Relaxed structures from a DFT study of the aqueous cleavage of the Si-Cl bond of SiH(SiH3)2-Cl (a cluster model of silicon after a halogen's etch) by HF; 3 further explicit waters

They can include metastable forms and fragments. Learned potentials proposed many of the starting structures.

The reactants' complex (1 Cl, 1 F, 14 H, 3 O and 3 Si atoms, singlet), relaxed in B3LYP-D4 in a continuum of water:
22
pbc="F F F"
Si 1.943 -0.124 -1.959
Si 1.686 -0.098 0.375
Si 1.353 -2.195 1.377
Cl 3.591 0.599 1.096
F -2.477 -0.201 1.742
O -1.603 1.728 -1.39
O -2.697 2.094 1.026
O -0.845 -0.748 -0.407
H 1.547 1.19 -2.533
H 3.37 -0.375 -2.289
H 1.114 -1.189 -2.578
H 0.77 0.952 0.87
H 2.578 -2.619 2.107
H 0.223 -2.137 2.339
H 1.049 -3.211 0.337
H -1.055 -1.56 -0.894
H -1.286 0.819 -1.174
H -2.576 0.786 1.478
H -0.8 2.238 -1.575
H -2.158 2.691 1.569
H -2.273 2.088 0.12
H -1.454 -0.729 0.362

The products' complex (1 Cl, 1 F, 14 H, 3 O and 3 Si atoms, singlet), relaxed in B3LYP-D4 in a continuum of water:
22
pbc="F F F"
Si 2.599 -0.837 0.939
Si 1.182 0.957 0.399
Si -0.025 1.9 2.179
Cl -0.722 -1.25 1.249
F 2.213 2.175 -0.1
O -2.75 0.32 -0.511
O -0.289 -2.253 -1.663
O -1.696 -0.43 -2.664
H 2.352 -2.018 0.073
H 4.018 -0.422 0.734
H 2.453 -1.235 2.362
H 0.369 0.727 -0.816
H 0.461 3.291 2.419
H -1.478 1.984 1.881
H 0.174 1.136 3.436
H -2.653 1.269 -0.329
H -2.163 -0.133 0.148
H -2.159 -0.043 -1.8
H -0.347 -2.024 -0.7
H 0.656 -2.197 -1.882
H -1.137 0.274 -3.04
H -1.058 -1.193 -2.315

An intermediate (1 Cl, 1 F, 14 H, 3 O and 3 Si atoms, singlet), relaxed in B3LYP-D4 in a continuum of water:
22
pbc="F F F"
Si 0.564 -1.385 1.443
Si 0.686 0.78 0.557
Si 1.245 2.495 2.05
Cl -1.701 0.903 1.97
F 2.073 0.648 -0.437
O -2.73 -0.363 -0.681
O -1.118 -1.697 -2.052
O 1.142 -0.729 -2.68
H 1.736 -2.192 0.991
H 0.604 -1.342 2.927
H -0.659 -2.109 1.013
H -0.273 1.148 -0.503
H 0.351 3.671 1.884
H 2.645 2.958 1.82
H 1.157 2.017 3.454
H 1.063 -0.127 -3.438
H -3.084 0.375 -1.203
H -2.404 0.044 0.163
H -0.95 -2.531 -1.58
H -1.745 -1.094 -1.448
H -0.201 -1.255 -2.266
H 1.597 -0.212 -1.984
